Relaxed structures: CuCd4As3

Hydrostatic pressure was applied to CuCd4As3. The atoms and the lattice relaxed at each pressure.

CuCd4As3 (P-6m2), unstable to distortion according to a learned potential, relaxed in PBEsol (GPAW):
{"group": "P-6m2", "cell": {"a": 4.716, "c": 8.803}, "sites": [["As", "1d", "1/3", "2/3", 0.5], ["As", "2i", "2/3", "1/3", 0.1459], ["Cd", "1a", 0, 0, 0], ["Cd", "1b", 0, 0, 0.5], ["Cd", "2h", "1/3", "2/3", 0.1869], ["Cu", "1f", "2/3", "1/3", 0.5]]}

CuCd4As3 (P-6m2), unstable to distortion according to a learned potential, relaxed in SCAN (VASP):
{"group": "P-6m2", "cell": {"a": 4.726, "c": 9.06}, "sites": [["As", "1d", "1/3", "2/3", 0.5], ["As", "2i", "2/3", "1/3", 0.14], ["Cd", "1a", 0, 0, 0], ["Cd", "1b", 0, 0, 0.5], ["Cd", "2h", "1/3", "2/3", 0.19], ["Cu", "1f", "2/3", "1/3", 0.5]]}

CuCd4As3 (P-6m2), unstable to distortion according to a learned potential, relaxed in revPBE (SIESTA):
{"group": "P-6m2", "cell": {"a": 4.887, "c": 9.215}, "sites": [["As", "1d", "1/3", "2/3", 0.5], ["As", "2i", "2/3", "1/3", 0.1429], ["Cd", "1a", 0, 0, 0], ["Cd", "1b", 0, 0, 0.5], ["Cd", "2h", "1/3", "2/3", 0.1903], ["Cu", "1f", "2/3", "1/3", 0.5]]}

CuCd4As3 (P-6m2), at 0.5 GPa, relaxed in PBEsol (GPAW):
{"group": "P-6m2", "cell": {"a": 4.709, "c": 8.745}, "sites": [["As", "1d", "1/3", "2/3", 0.5], ["As", "2i", "2/3", "1/3", 0.1471], ["Cd", "1a", 0, 0, 0], ["Cd", "1b", 0, 0, 0.5], ["Cd", "2h", "1/3", "2/3", 0.1864], ["Cu", "1f", "2/3", "1/3", 0.5]]}

CuCd4As3 (P-6m2), at 1 GPa, relaxed in PBEsol (GPAW):
{"group": "P-6m2", "cell": {"a": 4.702, "c": 8.687}, "sites": [["As", "1d", "1/3", "2/3", 0.5], ["As", "2i", "2/3", "1/3", 0.1483], ["Cd", "1a", 0, 0, 0], ["Cd", "1b", 0, 0, 0.5], ["Cd", "2h", "1/3", "2/3", 0.1857], ["Cu", "1f", "2/3", "1/3", 0.5]]}

CuCd4As3 (P-6m2), at 1.5 GPa, relaxed in PBEsol (GPAW):
{"group": "P-6m2", "cell": {"a": 4.695, "c": 8.632}, "sites": [["As", "1d", "1/3", "2/3", 0.5], ["As", "2i", "2/3", "1/3", 0.1494], ["Cd", "1a", 0, 0, 0], ["Cd", "1b", 0, 0, 0.5], ["Cd", "2h", "1/3", "2/3", 0.1851], ["Cu", "1f", "2/3", "1/3", 0.5]]}

CuCd4As3 (P-6m2), at 2 GPa, relaxed in PBEsol (GPAW):
{"group": "P-6m2", "cell": {"a": 4.689, "c": 8.58}, "sites": [["As", "1d", "1/3", "2/3", 0.5], ["As", "2i", "2/3", "1/3", 0.1506], ["Cd", "1a", 0, 0, 0], ["Cd", "1b", 0, 0, 0.5], ["Cd", "2h", "1/3", "2/3", 0.1844], ["Cu", "1f", "2/3", "1/3", 0.5]]}

CuCd4As3 (P-6m2), at 2 GPa, relaxed in SCAN (VASP):
{"group": "P-6m2", "cell": {"a": 4.698, "c": 8.813}, "sites": [["As", "1d", "1/3", "2/3", 0.5], ["As", "2i", "2/3", "1/3", 0.1438], ["Cd", "1a", 0, 0, 0], ["Cd", "1b", 0, 0, 0.5], ["Cd", "2h", "1/3", "2/3", 0.1881], ["Cu", "1f", "2/3", "1/3", 0.5]]}

CuCd4As3 (P-6m2), at 2 GPa, relaxed in revPBE (SIESTA):
{"group": "P-6m2", "cell": {"a": 4.849, "c": 8.907}, "sites": [["As", "1d", "1/3", "2/3", 0.5], ["As", "2i", "2/3", "1/3", 0.1481], ["Cd", "1a", 0, 0, 0], ["Cd", "1b", 0, 0, 0.5], ["Cd", "2h", "1/3", "2/3", 0.187], ["Cu", "1f", "2/3", "1/3", 0.5]]}
